Relaxed crystal structures

InTiO3 (P63/mmc), relaxed in r2SCAN+U:
{"group": "P6_3/mmc", "cell": {"a": 3.35, "c": 12.395}, "sites": [["In", "2a", 0, 0, 0], ["Ti", "2c", "1/3", "2/3", 0.25], ["O", "2b", 0, 0, 0.25], ["O", "4f", "1/3", "2/3", 0.0858]]}

InTiO3 (P-31m), relaxed in r2SCAN+U:
{"group": "P-31m", "cell": {"a": 5.144, "c": 6.817}, "sites": [["In", "2e", 0, 0, 0.2997], ["Ti", "2c", "1/3", "2/3", 0], ["O", "6k", 0.3628, 0, 0.1559]]}

InTiO3 (P-1), relaxed in r2SCAN+U:
{"group": "P-1", "cell": {"a": 5.302, "b": 5.354, "c": 5.637, "alpha": 62.14, "beta": 63.52, "gamma": 60.67}, "sites": [["In", "2i", 0.1434, 0.1391, 0.0775], ["Ti", "2i", 0.3516, 0.3422, 0.4484], ["O", "2i", 0.0609, 0.4499, 0.261], ["O", "2i", 0.2615, 0.9446, 0.7428], ["O", "2i", 0.4654, 0.7323, 0.2588]]}

InTiO3 (P-3), relaxed in r2SCAN+U:
{"group": "P-3", "cell": {"a": 5.191, "c": 11.874}, "sites": [["In", "2d", "1/3", "2/3", 0.0375], ["In", "2d", "1/3", "2/3", 0.411], ["Ti", "2c", 0, 0, 0.2006], ["Ti", "2d", "2/3", "1/3", 0.2211], ["O", "6g", 0.7013, 0.6763, 0.2857], ["O", "6g", 0.9495, 0.6495, 0.1034]]}

InO (I4/mmm), relaxed in r2SCAN+U:
{"group": "I4/mmm", "cell": {"a": 3.915, "c": 9.507}, "sites": [["In", "4e", 0, 0, 0.1458], ["O", "4d", 0, 0.5, 0.25]]}

InTiO3 (P21/c), relaxed in r2SCAN+U:
{"group": "P2_1/c", "cell": {"a": 9.495, "b": 5.637, "c": 5.323, "beta": 100.01}, "sites": [["In", "4e", 0.357, 0.5582, 0.9386], ["Ti", "4e", 0.1255, 0.0968, 0.8997], ["O", "4e", 0.0156, 0.1331, 0.1938], ["O", "4e", 0.2305, 0.1546, 0.6265], ["O", "4e", 0.2724, 0.6208, 0.5557]]}

InTiO3 (P2/m), relaxed in r2SCAN+U:
{"group": "P2/m", "cell": {"a": 9.803, "b": 3.577, "c": 3.726, "beta": 93.03}, "sites": [["In", "2n", 0.3691, 0.5, 0.3364], ["Ti", "2m", 0.1316, 0, 0.7831], ["O", "2m", 0.0697, 0, 0.2559], ["O", "2n", 0.1923, 0.5, 0.6852], ["O", "2m", 0.3193, 0, 0.0656]]}

InTiO3 (Pbca), relaxed in r2SCAN+U:
{"group": "Pbca", "cell": {"a": 18.492, "b": 5.583, "c": 5.192}, "sites": [["In", "8c", 0.0743, 0.525, 0.9953], ["Ti", "8c", 0.1895, 0.0747, 0.0519], ["O", "8c", 0.2416, 0.1146, 0.3882], ["O", "8c", 0.128, 0.1865, 0.7711], ["O", "8c", 0.1221, 0.6539, 0.6511]]}

InTiO3 (P21/c), relaxed in r2SCAN+U:
{"group": "P2_1/c", "cell": {"a": 37.64, "b": 5.482, "c": 5.373, "beta": 95.73}, "sites": [["In", "4e", 0.2703, 0.0266, 0.5906], ["In", "4e", 0.3441, 0.0017, 0.6413], ["In", "4e", 0.3988, 0.5013, 0.6796], ["In", "4e", 0.4726, 0.5008, 0.7309], ["Ti", "4e", 0.0311, 0.1167, 0.8888], ["Ti", "4e", 0.0937, 0.6122, 0.1707], ["Ti", "4e", 0.1562, 0.1032, 0.4509], ["Ti", "4e", 0.2145, 0.5843, 0.4836], ["O", "4e", 0.0049, 0.1295, 0.1886], ["O", "4e", 0.0568, 0.125, 0.5856], ["O", "4e", 0.068, 0.6256, 0.47], ["O", "4e", 0.1212, 0.6402, 0.8716], ["O", "4e", 0.1286, 0.1394, 0.736], ["O", "4e", 0.1807, 0.1076, 0.1317], ["O", "4e", 0.1908, 0.6026, 0.1241], ["O", "4e", 0.2452, 0.684, 0.7883], ["O", "4e", 0.247, 0.1536, 0.9148], ["O", "4e", 0.3718, 0.2501, 0.4107], ["O", "4e", 0.371, 0.7501, 0.4101], ["O", "4e", 0.4999, 0.25, 0.4999]]}

InTiO3 (Cmc21), relaxed in r2SCAN+U:
{"group": "Cmc2_1", "cell": {"a": 3.799, "b": 16.32, "c": 9.321}, "sites": [["In", "4a", 0, 0.0094, 0.05], ["In", "4a", 0, 0.3337, 0.2253], ["Ti", "4a", 0, 0.3089, 0.5587], ["Ti", "4a", 0, 0.3146, 0.8853], ["O", "4a", 0, 0.3926, 0.4247], ["O", "4a", 0, 0.3934, 0.026], ["O", "4a", 0, 0.3765, 0.7199], ["O", "4a", 0, 0.2179, 0.397], ["O", "4a", 0, 0.2208, 0.0483], ["O", "4a", 0, 0.2172, 0.7241]]}

InTiO3 (P21/c), relaxed in r2SCAN+U:
{"group": "P2_1/c", "cell": {"a": 37.741, "b": 5.476, "c": 5.465, "beta": 93.58}, "sites": [["In", "4e", 0.2732, 0.0592, 0.6396], ["In", "4e", 0.346, 0.0025, 0.6839], ["In", "4e", 0.3997, 0.5019, 0.7068], ["In", "4e", 0.4732, 0.5014, 0.7384], ["Ti", "4e", 0.0307, 0.1233, 0.8812], ["Ti", "4e", 0.0922, 0.6215, 0.1435], ["Ti", "4e", 0.1538, 0.1158, 0.4068], ["Ti", "4e", 0.2158, 0.6056, 0.6603], ["O", "4e", 0.0053, 0.1247, 0.1874], ["O", "4e", 0.0562, 0.1252, 0.5743], ["O", "4e", 0.0667, 0.6248, 0.4486], ["O", "4e", 0.1176, 0.6252, 0.8348], ["O", "4e", 0.1284, 0.1244, 0.7098], ["O", "4e", 0.1801, 0.1324, 0.0972], ["O", "4e", 0.1896, 0.6258, 0.9704], ["O", "4e", 0.242, 0.6478, 0.3628], ["O", "4e", 0.252, 0.118, 0.281], ["O", "4e", 0.3735, 0.25, 0.4455], ["O", "4e", 0.3721, 0.75, 0.445], ["O", "4e", 0.4997, 0.25, 0.4999]]}

InTiO3 (P63/mcm), relaxed in r2SCAN+U:
{"group": "P6_3/mcm", "cell": {"a": 5.144, "c": 13.633}, "sites": [["In", "4e", 0, 0, 0.1498], ["Ti", "4d", "1/3", "2/3", 0], ["O", "12k", 0.3628, 0, 0.0779]]}

InTiO3 (P21/c), relaxed in r2SCAN+U:
{"group": "P2_1/c", "cell": {"a": 9.959, "b": 4.938, "c": 5.551, "beta": 93.54}, "sites": [["In", "4e", 0.366, 0.5152, 0.0441], ["Ti", "4e", 0.1213, 0.0136, 0.8738], ["O", "4e", 0.0561, 0.6811, 0.6434], ["O", "4e", 0.1866, 0.3054, 0.0764], ["O", "4e", 0.3047, 0.874, 0.8864]]}

InTiO3 (C2/m), relaxed in r2SCAN+U:
{"group": "C2/m", "cell": {"a": 9.788, "b": 3.693, "c": 7.427, "beta": 98.75}, "sites": [["In", "4i", 0.1308, 0, 0.1003], ["Ti", "4i", 0.1455, 0, 0.5885], ["O", "4i", 0.0275, 0, 0.3453], ["O", "4i", 0.2542, 0, 0.8447], ["O", "4i", 0.3036, 0, 0.4174]]}
